Relaxed surfaces of Zn5Se4F2 (I41/amd)

Miller indices refer to the conventional cell with roughly a = 4.0 Å, c = 54.3 Å. A slab's termination, or an adsorbate's site, needn't be the most stable one. Unless it was free, the lattice is the bulk crystal's, which may come from another functional.

A (101) slab (12 F, 24 Se and 30 Zn atoms), relaxed in r2SCAN+rVV10 with the first 22 atoms held:
66
Lattice="4.038 0 0 -2.019 26.9646 0 0 0 25.6353" pbc="T T F"
Se 2.019 8.811 10.997
Zn 0 10.185 11.1
Se 2.019 14.337 11.412
Zn 0 15.722 11.516
F 2.019 18.917 11.755
Zn 2.019 20.917 11.906
Se 0 22.218 12.003
Zn 2.019 26.36 12.314
Se 2.019 0.779 12.418
Zn 0 4.838 12.723
F 2.019 5.359 12.762
F 0 6.839 12.873
Zn 2.019 7.359 12.912
Se 0 11.418 13.217
Zn 2.019 12.802 13.321
Se 0 16.944 13.632
Zn 2.019 18.245 13.73
F 2.019 20.245 13.88
Zn 0 23.44 14.12
Se 2.019 24.825 14.224
Zn 2.019 2.013 14.536
Se 0 3.386 14.639
Se 2.019 9.123 6.695
Se 2.019 14.538 7.239
Zn 0 10.177 7.461
F 2.019 19.411 7.733
Se 0 22.617 7.754
Zn 0 15.632 7.937
Zn 2.019 21.337 8.008
Se 2.019 1.145 8.243
F 2.019 5.775 8.726
Zn 2.019 7.907 8.731
Zn 2.019 26.913 8.811
F 0 7.307 8.854
Zn 0 5.434 9.195
Se 0 11.75 9.243
Zn 2.019 13.199 9.243
Se 0 17.295 9.632
Zn 2.019 18.641 9.562
F 2.019 20.614 9.919
Zn 0 23.574 9.942
Se 2.019 25.046 10.254
Zn 2.019 2.166 10.404
Se 0 3.633 10.631
Se 2.019 8.564 15.004
Zn 0 10.031 15.231
Se 2.019 14.116 15.381
Zn 0 15.588 15.693
F 2.019 18.548 15.716
Se 0 21.867 16.003
Zn 2.019 20.521 16.073
Se 2.019 0.447 16.392
Zn 2.019 6.763 16.44
Zn 2.019 25.963 16.392
F 2.019 4.89 16.781
Zn 2.019 12.249 16.825
Zn 0 4.29 16.905
F 0 6.422 16.909
Se 0 11.052 17.392
Zn 2.019 17.824 17.628
Zn 0 23.53 17.698
Se 0 16.545 17.881
F 2.019 19.751 17.903
Zn 2.019 2.021 18.174
Se 2.019 24.623 18.396
Se 0 3.074 18.94

A (105) slab (12 F, 24 Se and 30 Zn atoms), relaxed in r2SCAN+rVV10:
66
Lattice="4.038 0 0 -2.019 28.7214 0 0 0 25.3117" pbc="T T F"
Se 0 11.497 6.776
Se 2.019 8.128 7.462
F 2.019 19.096 7.599
Zn 2.019 12.246 7.801
Se 2.019 25.533 7.843
Zn 0 9.419 8.008
Zn 0 24.248 8.034
Zn 2.019 20.702 8.513
Se 0 16.501 8.645
F 2.019 4.222 8.784
Se 0 22.005 8.782
Zn 0 3.973 9.086
F 0 5.836 9.182
Zn 2.019 6.596 9.158
Zn 2.019 17.665 9.155
Se 0 1.767 9.907
Se 2.019 13.326 9.929
Zn 2.019 0.474 10.073
F 2.019 19.565 10.108
Zn 0 14.762 10.232
Zn 2.019 25.729 10.245
Se 0 9.97 10.568
Se 0 27.05 10.921
Zn 2.019 11.276 11.181
Zn 0 22.451 11.257
F 2.019 17.435 11.424
Se 2.019 6.669 11.593
Se 2.019 23.827 11.705
Zn 0 8.072 11.968
Zn 2.019 19.268 12.149
Zn 0 2.193 12.395
F 2.019 2.772 12.366
Se 0 20.505 12.626
Se 0 15.126 12.686
F 0 4.138 12.945
Zn 2.019 4.716 12.916
Zn 2.019 16.363 13.163
Zn 0 27.559 13.344
Se 2.019 11.804 13.607
Se 0 0.241 13.718
F 2.019 18.196 13.888
Zn 0 13.18 14.055
Zn 2.019 24.355 14.131
Se 0 8.581 14.391
Se 0 25.661 14.744
Zn 2.019 9.902 15.067
Zn 0 20.869 15.08
Zn 0 6.435 15.239
F 2.019 16.066 15.203
Se 2.019 5.143 15.404
Se 2.019 22.305 15.383
F 2.019 1.073 16.129
Zn 0 0.313 16.154
Zn 2.019 2.937 16.226
Zn 2.019 17.966 16.157
F 0 2.687 16.528
Se 0 13.626 16.529
Se 0 19.13 16.667
Zn 2.019 14.929 16.799
Zn 0 11.383 17.277
Zn 0 26.212 17.304
Se 2.019 10.098 17.469
Zn 2.019 23.385 17.511
F 2.019 16.535 17.713
Se 2.019 27.503 17.85
Se 0 24.134 18.536

A (001) slab (4 F, 8 Se and 10 Zn atoms), relaxed in r2SCAN+rVV10:
22
Lattice="4.038 0 0 0 4.038 0 0 0 39.3449" pbc="T T F"
F 0 0 6.995
Zn 0 2.019 7.545
Se 2.019 2.019 8.821
Zn 2.019 0 10.185
Se 0 0 11.574
Zn 0 2.019 12.959
Se 2.019 2.019 14.344
Zn 2.019 0 15.73
Se 0 0 17.105
Zn 0 2.019 18.409
F 2.019 2.019 18.93
F 0 2.019 20.415
Zn 2.019 2.019 20.936
Se 2.019 0 22.239
Zn 0 0 23.615
Se 0 2.019 25.001
Zn 2.019 2.019 26.386
Se 2.019 0 27.771
Zn 0 0 29.159
Se 0 2.019 30.524
Zn 2.019 2.019 31.8
F 2.019 0 32.35

A (116) slab (16 F, 32 Se and 40 Zn atoms), relaxed in r2SCAN+rVV10:
88
Lattice="5.7106 0 0 0 28.2203 0 0 0 24.2296" pbc="T T F"
Se 4.044 0 6.843
Se 3.094 14.11 6.843
F 2.902 6.271 7.624
F 4.236 20.381 7.624
Se 1.22 2.617 7.742
Se 0.208 16.727 7.742
Zn 2.504 4.467 7.797
Zn 4.635 18.578 7.797
Se 0.28 7.925 7.874
Se 1.147 22.036 7.874
Zn 4.345 9.425 8.221
Zn 2.793 23.535 8.221
Zn 1.773 13.038 8.31
Zn 5.365 27.148 8.31
Zn 2.885 1.015 8.62
F 4.302 4.416 8.573
Zn 4.253 15.125 8.62
F 2.836 18.526 8.573
Zn 4.497 6.389 9.007
Zn 2.641 20.499 9.007
Se 2.727 10.739 9.109
Se 4.411 24.849 9.109
Zn 0.055 3.379 9.689
Zn 1.372 17.489 9.689
Se 5.699 13.346 9.843
Se 1.439 27.456 9.843
Zn 1.436 8.745 9.897
Zn 5.702 22.856 9.897
F 0.203 5.405 10.157
F 1.224 19.515 10.157
Se 4.196 1.801 10.637
Se 2.943 15.911 10.637
Se 2.978 7.083 10.793
Zn 4.365 11.536 10.827
Se 4.16 21.193 10.793
Zn 2.773 25.646 10.827
F 1.359 3.505 11.282
F 0.069 17.615 11.282
Zn 5.673 0.109 11.581
Zn 1.466 14.219 11.581
Se 0.037 9.702 11.668
Se 1.39 23.812 11.668
Zn 1.462 5.456 11.794
Zn 5.676 19.566 11.794
Zn 2.821 2.588 12.436
Zn 4.317 16.698 12.436
Zn 4.321 7.935 12.648
Se 2.893 12.452 12.562
Zn 2.817 22.045 12.648
Se 4.246 26.562 12.562
F 2.924 4.539 12.948
F 4.214 18.649 12.948
Se 1.305 0.96 13.436
Zn 1.51 10.618 13.403
Se 0.123 15.071 13.436
Zn 5.628 24.728 13.403
Se 0.087 6.242 13.593
Se 1.34 20.353 13.593
F 4.079 2.638 14.073
F 3.059 16.749 14.073
Zn 4.291 13.408 14.332
Zn 2.847 27.518 14.332
Se 2.844 8.808 14.386
Se 4.294 22.918 14.386
Zn 4.228 4.665 14.54
Zn 2.911 18.775 14.54
Se 5.583 11.415 15.121
Se 1.556 25.525 15.121
Zn 5.496 1.654 15.223
Zn 1.642 15.764 15.223
Zn 1.398 7.029 15.61
Zn 0.029 21.139 15.61
F 5.692 3.628 15.656
F 1.447 17.738 15.656
Zn 4.629 9.115 15.919
Zn 2.51 23.226 15.919
Zn 1.49 12.728 16.009
Zn 5.649 26.839 16.009
Se 4.003 0.118 16.356
Zn 1.779 3.576 16.433
Se 3.136 14.228 16.356
Zn 5.359 17.686 16.433
Se 3.063 5.427 16.488
Se 4.075 19.537 16.488
F 1.381 1.772 16.605
F 0.047 15.883 16.605
Se 0.238 8.044 17.386
Se 1.189 22.154 17.386

A (217) slab (24 F, 48 Se and 60 Zn atoms), relaxed in r2SCAN+rVV10 with the first 50 atoms held:
132
Lattice="9.0292 0 0 0.9029 27.6217 0 0 0 24.4396" pbc="T T F"
Zn 9.029 2.066 10.242
F 5.418 9.745 10.292
Zn 3.612 13.071 10.438
Zn 2.709 4.975 10.486
F 0.903 8.301 10.632
Zn 6.32 15.98 10.682
F 2.709 23.66 10.732
Zn 5.418 7.792 10.751
Se 8.126 11.73 10.753
Zn 9.029 18.889 10.925
Se 1.806 14.629 10.999
Se 4.515 17.538 11.243
Zn 2.709 21.706 11.191
Se 5.418 25.644 11.193
Se 7.223 0.921 11.439
Se 7.223 20.437 11.489
Zn 0.903 24.375 11.491
Se 0.903 3.831 11.682
Zn 3.612 27.192 11.756
Se 3.612 6.729 11.929
Zn 6.32 10.667 11.93
Zn 5.418 2.479 12
F 0.903 22.422 11.95
F 1.806 10.159 12.05
Zn 8.126 5.388 12.244
Zn 9.029 13.484 12.196
F 6.32 8.714 12.39
Zn 2.709 16.393 12.44
Zn 1.806 8.206 12.509
Se 4.515 12.143 12.511
F 8.126 24.073 12.49
Zn 5.418 19.303 12.683
Se 7.223 15.042 12.757
Zn 8.126 22.12 12.949
Se 0.903 17.951 13.001
Se 1.806 26.057 12.951
Se 3.612 1.335 13.197
Se 3.612 20.85 13.247
Zn 6.32 24.788 13.249
Se 6.32 4.244 13.44
Zn 9.029 27.605 13.514
Se 9.029 7.143 13.686
Zn 2.709 11.08 13.688
F 6.32 22.835 13.708
Zn 1.806 2.892 13.758
F 7.223 10.572 13.808
Zn 4.515 5.802 14.002
Zn 5.418 13.897 13.954
F 2.709 9.127 14.148
Zn 8.126 16.807 14.197
F 8.169 6.712 7.091
F 9.556 22.666 7.05
Se 8.873 13.829 7.167
Se 6.527 10.302 7.266
Se 2.495 16.839 7.634
Se 3.447 24.155 7.594
Se 5.142 19.75 7.7
Se 6.364 27.493 7.719
Zn 7.768 8.409 7.856
Zn 8.996 5.161 7.997
Zn 2.096 22.252 8.092
Se 8.033 3.013 8.16
Se 2.25 5.622 8.187
F 0.575 9.02 8.244
Zn 4.071 15.363 8.233
Zn 7.695 12.225 8.334
Zn 6.921 18.517 8.327
Zn 8.243 23.108 8.384
Zn 4.526 10.168 8.555
F 7.972 21.209 8.587
Zn 0.904 15.198 8.698
Zn 2.118 25.781 8.701
Zn 3.947 1.136 8.837
Se 2.639 11.543 8.815
F 6.325 23.154 8.804
Zn 1.896 7.768 8.95
F 3.776 8.346 9.001
Zn 3.535 18.517 9.125
Zn 6.435 4.3 9.307
Se 5.581 14.071 9.304
Zn 6.131 21.161 9.406
Se 8.945 25.132 9.427
Se 8.226 17.08 9.513
Se 1.802 20.257 9.51
Se 1.754 0.373 9.599
Zn 4.607 23.993 9.674
Zn 7.125 26.88 9.841
Se 4.402 3.28 9.963
Se 7.26 6.439 10.066
Zn 1.051 10.41 10.194
F 4.608 22.079 10.334
F 4.421 24.416 14.106
Zn 7.076 8.463 14.245
Se 0.867 12.434 14.374
Se 3.724 15.593 14.477
Zn 1.904 19.614 14.598
Se 6.372 18.499 14.841
Zn 4.422 22.502 14.765
Se 8.93 1.793 14.927
Se 7.227 26.238 14.929
Se 9.113 21.362 15.012
Zn 2.898 25.333 15.034
Se 2.545 4.802 15.136
Zn 1.692 14.572 15.133
Zn 4.591 0.356 15.315
F 4.35 10.526 15.439
Zn 6.23 11.105 15.49
Se 5.487 7.33 15.625
Zn 4.179 17.737 15.603
F 2.704 23.34 15.636
Zn 7.222 3.674 15.741
Zn 6.911 20.713 15.738
Zn 3.6 8.705 15.884
F 1.057 25.285 15.852
Zn 1.205 0.355 16.113
Zn 0.431 6.648 16.105
Zn 0.786 23.386 16.056
Zn 4.055 3.509 16.207
F 7.551 9.852 16.195
Se 5.876 13.251 16.253
Se 9.122 15.859 16.279
Zn 6.933 24.243 16.347
Zn 8.16 13.711 16.443
Zn 0.359 10.464 16.583
Se 2.666 19.002 16.721
Se 3.887 26.744 16.739
Se 5.631 2.033 16.806
Se 5.582 22.339 16.846
Se 1.6 8.571 17.174
Se 8.283 5.043 17.273
F 8.987 12.161 17.349
F 8.502 23.828 17.39

A (118) slab (16 F, 32 Se and 40 Zn atoms), relaxed in r2SCAN+rVV10:
88
Lattice="5.7106 0 0 2.8553 29.2139 0 0 0 24.2234" pbc="T T F"
Se 4.229 24.33 6.828
Se 3.033 6.569 6.876
F 1.825 2.982 7.231
F 7.004 18.561 7.714
Se 3.114 14.996 7.762
Se 6.778 26.525 7.796
Zn 1.91 4.866 7.899
Zn 5.082 22.573 8.037
Se 6.116 8.725 8.077
Se 3.985 20.436 8.235
Zn 2.779 27.927 8.217
Zn 1.995 16.956 8.346
Zn 4.399 10.086 8.537
Zn 2.696 24.736 8.53
Zn 2.565 1.974 8.643
Zn 4.394 6.935 8.727
Zn 5.665 19.073 9.072
Zn 1.93 13.562 9.176
F 5.93 16.882 9.322
Se 4.381 29.178 9.296
F 2.871 3.741 9.405
Se 6.988 22.995 9.539
F 4.305 1.671 9.627
Se 5.885 5.216 9.648
Se 2.83 11.362 9.61
Zn 4.41 15.641 9.74
F 3.379 17.474 9.806
Zn 5.758 27.083 9.912
Zn 1.418 9.252 10.211
Zn 2.784 21.19 10.186
Zn 4.489 3.57 10.613
Se 5.834 13.895 10.694
Se 4.061 25.53 10.657
Se 3.084 7.627 10.855
Zn 5.591 0.551 10.989
Se 6.977 19.424 11.058
Zn 4.462 11.919 11.401
F 3.129 15.589 11.433
Zn 5.645 23.8 11.394
F 5.779 2.391 11.644
Zn 1.489 5.89 11.58
Zn 2.609 17.551 11.732
Se 7.034 28.022 11.761
Se 5.863 10.123 12.1
Se 4.13 21.977 12.124
Se 2.96 4.078 12.463
Zn 1.674 14.549 12.491
F 1.359 0.495 12.579
Zn 2.794 26.21 12.643
Zn 4.348 8.3 12.829
F 6.864 16.511 12.79
Zn 5.531 20.181 12.823
Zn 1.547 2.335 13.235
Se 3.017 12.676 13.166
Se 6.909 24.473 13.368
Se 4.16 18.205 13.529
Se 5.933 6.57 13.566
Zn 5.504 28.53 13.611
Zn 1.499 10.91 14.038
Zn 2.865 22.848 14.012
Zn 4.235 5.017 14.312
F 6.615 14.626 14.418
Zn 5.583 16.459 14.484
F 2.833 1.215 14.597
Se 7.163 20.738 14.613
Se 4.108 26.884 14.575
Se 3.005 9.105 14.684
F 7.122 28.359 14.818
Se 5.612 2.922 14.928
F 4.063 15.219 14.902
Zn 2.353 18.538 15.047
Zn 4.328 13.027 15.152
Zn 5.599 25.165 15.497
Zn 4.573 0.913 15.581
Zn 1.587 7.364 15.694
Zn 5.595 22.014 15.686
Zn 2.288 15.144 15.877
Zn 1.504 4.173 16.007
Se 6.008 11.664 15.989
Se 3.877 23.375 16.147
Zn 4.912 9.527 16.186
Zn 8.084 27.234 16.324
Se 3.216 5.575 16.428
F 2.99 13.539 16.51
Se 6.879 17.104 16.461
F 8.168 29.118 16.992
Se 6.96 25.531 17.348
Se 5.764 7.77 17.395

A (118) slab (24 F, 48 Se and 60 Zn atoms), relaxed in r2SCAN+rVV10:
132
Lattice="5.7106 0 0 2.8553 29.2139 0 0 0 29.4795" pbc="T T F"
Se 4.255 24.322 6.82
Se 3.027 6.628 6.914
F 1.814 3.023 7.246
Se 3.087 15.05 7.705
F 6.996 18.615 7.743
Se 6.806 26.538 7.806
Zn 1.909 4.907 7.92
Zn 5.083 22.552 8.034
Se 6.1 8.799 8.132
Zn 2.82 27.929 8.211
Se 3.988 20.426 8.255
Zn 1.976 16.998 8.355
Zn 2.687 24.703 8.492
Zn 2.597 2.006 8.633
Zn 4.37 10.134 8.62
Zn 4.408 6.974 8.75
Zn 1.926 13.597 9.106
Zn 5.681 19.111 9.135
F 5.916 16.907 9.33
Se 4.419 29.196 9.274
F 2.896 3.781 9.388
Se 7.001 22.969 9.534
F 4.33 1.705 9.621
Se 5.898 5.268 9.688
Se 2.808 11.422 9.688
Zn 4.372 15.681 9.701
F 3.358 17.496 9.809
Zn 5.787 27.107 9.922
Zn 2.802 21.165 10.221
Zn 1.387 9.338 10.266
Zn 4.495 3.599 10.619
Se 5.794 13.896 10.578
Se 4.109 25.512 10.61
Se 3.068 7.712 10.881
Zn 5.658 0.581 10.996
Se 6.99 19.429 11.12
F 3.103 15.559 11.368
Zn 5.622 23.733 11.379
Zn 4.413 12.037 11.481
F 5.789 2.429 11.65
Zn 1.551 5.913 11.602
Zn 2.625 17.547 11.774
Se 7.09 28.049 11.766
Se 5.83 10.22 12.169
Se 4.146 21.919 12.161
Zn 1.555 14.553 12.409
F 1.371 0.499 12.531
Se 2.975 4.097 12.456
Zn 2.837 26.214 12.541
Zn 4.35 8.356 12.835
F 6.93 16.474 12.811
Zn 5.545 20.115 12.932
Zn 1.52 2.368 13.242
Se 2.971 12.818 13.274
Se 7.024 24.434 13.274
Se 5.857 6.575 13.541
Se 4.138 18.179 13.572
Zn 5.657 28.658 13.615
F 5.866 14.491 13.946
Zn 1.557 10.952 14.036
Zn 2.748 22.613 14.027
F 2.926 1.311 14.337
Zn 4.37 4.791 14.322
Zn 5.544 16.425 14.402
Se 4.214 26.927 14.42
Se 2.978 9.105 14.704
Se 7.015 20.763 14.775
Se 5.779 2.941 15.06
Zn 4.45 13.443 15.077
F 7.067 28.557 15.142
Zn 5.624 25.077 15.157
Zn 2.726 18.916 15.444
Zn 1.534 7.255 15.453
F 4.128 15.377 15.533
Zn 4.337 1.209 15.865
Se 5.856 11.689 15.907
Se 4.136 23.292 15.938
Se 2.97 5.434 16.206
Se 7.022 17.05 16.205
Zn 2.763 27.499 16.238
Zn 4.449 9.752 16.548
Zn 5.644 21.511 16.645
F 3.063 13.393 16.669
F 0.057 0.154 16.948
Zn 1.446 3.654 16.939
Se 7.018 25.77 17.023
Zn 2.728 15.315 17.07
Se 5.848 7.949 17.318
Se 4.164 19.648 17.31
Se 2.903 1.818 17.713
Zn 1.657 12.321 17.706
F 4.205 27.438 17.83
Zn 2.732 23.954 17.877
Zn 5.58 17.83 17.998
Zn 4.371 6.135 18.101
F 6.891 14.309 18.111
Se 3.004 10.439 18.36
Zn 1.48 0.073 18.483
Se 6.925 22.155 18.599
Se 5.885 4.356 18.869
Se 4.199 15.972 18.902
Zn 5.498 26.269 18.861
Zn 2.896 20.53 19.214
Zn 1.481 8.703 19.259
Zn 4.207 2.76 19.558
F 6.636 12.372 19.67
Zn 5.622 14.187 19.779
Se 7.185 18.446 19.791
Se 4.095 24.599 19.792
Se 2.992 6.898 19.945
F 5.663 28.163 19.858
F 4.078 12.961 20.149
F 7.098 26.087 20.091
Se 5.575 0.671 20.205
Zn 4.312 10.757 20.344
Zn 2.357 16.271 20.374
Zn 5.585 22.893 20.73
Zn 7.396 27.862 20.847
Zn 5.623 19.734 20.859
Zn 1.596 5.164 20.988
Zn 2.307 12.869 21.124
Se 6.006 9.441 21.225
Zn 1.463 1.939 21.269
Se 3.894 21.069 21.348
Zn 4.91 7.315 21.446
Zn 8.084 24.961 21.559
Se 3.187 3.33 21.673
F 2.997 11.253 21.736
Se 6.907 14.818 21.775
F 8.18 26.844 22.233
Se 6.967 23.24 22.566
Se 5.738 5.546 22.66
